Relaxed structures: Cs3Tl2GaO6

Biaxial strain was applied to Cs3Tl2GaO6 in the (010) plane. Positive strain is tensile. Indices refer to the conventional cell of the ordered crystal (C2/m). On the hexagonal axes of the simpler crystal in which Ga and Tl aren't told apart, (010) is of the type {11-20}. The atoms and the rest of the lattice relaxed, so that the only stress is the imposed one.

Cs3Tl2GaO6 (C2/m), -0.75% biaxial strain in the (010) plane, relaxed in HSE06 (VASP):
{"group": "C2/m", "cell": {"a": 5.873, "b": 10.366, "c": 6.892, "beta": 106.37}, "sites": [["Cs", "2b", 0, 0.5, 0], ["Cs", "4g", 0, 0.1674, 0], ["Ga", "2c", 0, 0, 0.5], ["O", "4i", 0.2445, 0, 0.3351], ["O", "8j", 0.2105, 0.1522, 0.6613], ["Tl", "4h", 0, 0.3342, 0.5]]}

Cs3Tl2GaO6 (C2/m), -0.75% biaxial strain in the (010) plane, relaxed in PBEsol (VASP):
{"group": "C2/m", "cell": {"a": 5.885, "b": 10.346, "c": 6.838, "beta": 106.59}, "sites": [["Cs", "2b", 0, 0.5, 0], ["Cs", "4g", 0, 0.1681, 0], ["Ga", "2c", 0, 0, 0.5], ["O", "4i", 0.2438, 0, 0.3317], ["O", "8j", 0.2088, 0.1512, 0.665], ["Tl", "4h", 0, 0.3339, 0.5]]}

Cs3Tl2GaO6 (C2/m), -0.75% biaxial strain in the (010) plane, relaxed in r2SCAN (VASP):
{"group": "C2/m", "cell": {"a": 5.907, "b": 10.414, "c": 6.909, "beta": 106.43}, "sites": [["Cs", "2b", 0, 0.5, 0], ["Cs", "4g", 0, 0.1678, 0], ["Ga", "2c", 0, 0, 0.5], ["O", "4i", 0.2427, 0, 0.334], ["O", "8j", 0.2087, 0.1509, 0.6623], ["Tl", "4h", 0, 0.3341, 0.5]]}

Cs3Tl2GaO6 (C2/m), +0.75% biaxial strain in the (010) plane, relaxed in HSE06 (VASP):
{"group": "C2/m", "cell": {"a": 5.962, "b": 10.195, "c": 6.996, "beta": 106.37}, "sites": [["Cs", "2b", 0, 0.5, 0], ["Cs", "4g", 0, 0.1671, 0], ["Ga", "2c", 0, 0, 0.5], ["O", "4i", 0.2459, 0.5, 0.6636], ["O", "8j", 0.2033, 0.1515, 0.6609], ["Tl", "4h", 0, 0.3331, 0.5]]}

Cs3Tl2GaO6 (C2/m), +0.75% biaxial strain in the (010) plane, relaxed in PBEsol (VASP):
{"group": "C2/m", "cell": {"a": 5.974, "b": 10.201, "c": 6.941, "beta": 106.59}, "sites": [["Cs", "2b", 0, 0.5, 0], ["Cs", "4g", 0, 0.1677, 0], ["Ga", "2c", 0, 0, 0.5], ["O", "4i", 0.2498, 0.5, 0.6674], ["O", "8j", 0.2041, 0.1505, 0.6643], ["Tl", "4h", 0, 0.3332, 0.5]]}

Cs3Tl2GaO6 (C2/m), +0.75% biaxial strain in the (010) plane, relaxed in r2SCAN (VASP):
{"group": "C2/m", "cell": {"a": 5.996, "b": 10.258, "c": 7.014, "beta": 106.43}, "sites": [["Cs", "2b", 0, 0.5, 0], ["Cs", "4g", 0, 0.1674, 0], ["Ga", "2c", 0, 0, 0.5], ["O", "4i", 0.2495, 0.5, 0.6647], ["O", "8j", 0.2029, 0.1502, 0.6619], ["Tl", "4h", 0, 0.3331, 0.5]]}

Cs3Tl2GaO6 (C2/m), +1.5% biaxial strain in the (010) plane, relaxed in HSE06 (VASP):
{"group": "C2/m", "cell": {"a": 6.007, "b": 10.132, "c": 7.049, "beta": 106.37}, "sites": [["Cs", "2b", 0, 0.5, 0], ["Cs", "4g", 0, 0.1669, 0], ["Ga", "2c", 0, 0, 0.5], ["O", "4i", 0.2417, 0.5, 0.6634], ["O", "8j", 0.2002, 0.1511, 0.6605], ["Tl", "4h", 0, 0.3327, 0.5]]}

Cs3Tl2GaO6 (C2/m), +1.5% biaxial strain in the (010) plane, relaxed in PBEsol (VASP):
{"group": "C2/m", "cell": {"a": 6.018, "b": 10.143, "c": 6.993, "beta": 106.59}, "sites": [["Cs", "2b", 0, 0.5, 0], ["Cs", "4g", 0, 0.1675, 0], ["Ga", "2c", 0, 0, 0.5], ["O", "4i", 0.2467, 0.5, 0.6672], ["O", "8j", 0.2019, 0.1502, 0.6639], ["Tl", "4h", 0, 0.3329, 0.5]]}

Cs3Tl2GaO6 (C2/m), +1.5% biaxial strain in the (010) plane, relaxed in r2SCAN (VASP):
{"group": "C2/m", "cell": {"a": 6.041, "b": 10.197, "c": 7.066, "beta": 106.43}, "sites": [["Cs", "2b", 0, 0.5, 0], ["Cs", "4g", 0, 0.1673, 0], ["Ga", "2c", 0, 0, 0.5], ["O", "4i", 0.2458, 0.5, 0.6643], ["O", "8j", 0.2003, 0.1499, 0.6616], ["Tl", "4h", 0, 0.3328, 0.5]]}

Cs3Tl2GaO6 (C2/m), +1.5% biaxial strain in the (010) plane, other dimensions held, relaxed in HSE06 (VASP):
{"group": "C2/m", "cell": {"a": 6.007, "b": 10.271, "c": 7.049, "beta": 106.37}, "sites": [["Cs", "2b", 0, 0.5, 0], ["Cs", "4g", 0, 0.1669, 0], ["Ga", "2c", 0, 0, 0.5], ["O", "4i", 0.2446, 0.5, 0.6625], ["O", "8j", 0.2025, 0.1515, 0.6596], ["Tl", "4h", 0, 0.3331, 0.5]]}

Cs3Tl2GaO6 (C2/m), +1.5% biaxial strain in the (010) plane, other dimensions held, relaxed in PBEsol (VASP):
{"group": "C2/m", "cell": {"a": 6.018, "b": 10.267, "c": 6.993, "beta": 106.59}, "sites": [["Cs", "2b", 0, 0.5, 0], ["Cs", "4g", 0, 0.1674, 0], ["Ga", "2c", 0, 0, 0.5], ["O", "4i", 0.2486, 0.5, 0.6664], ["O", "8j", 0.2033, 0.1504, 0.6632], ["Tl", "4h", 0, 0.3331, 0.5]]}

Cs3Tl2GaO6 (C2/m), +1.5% biaxial strain in the (010) plane, other dimensions held, relaxed in r2SCAN (VASP):
{"group": "C2/m", "cell": {"a": 6.041, "b": 10.33, "c": 7.066, "beta": 106.43}, "sites": [["Cs", "2b", 0, 0.5, 0], ["Cs", "4g", 0, 0.1672, 0], ["Ga", "2c", 0, 0, 0.5], ["O", "4i", 0.2484, 0.5, 0.6636], ["O", "8j", 0.2021, 0.1501, 0.6608], ["Tl", "4h", 0, 0.3331, 0.5]]}
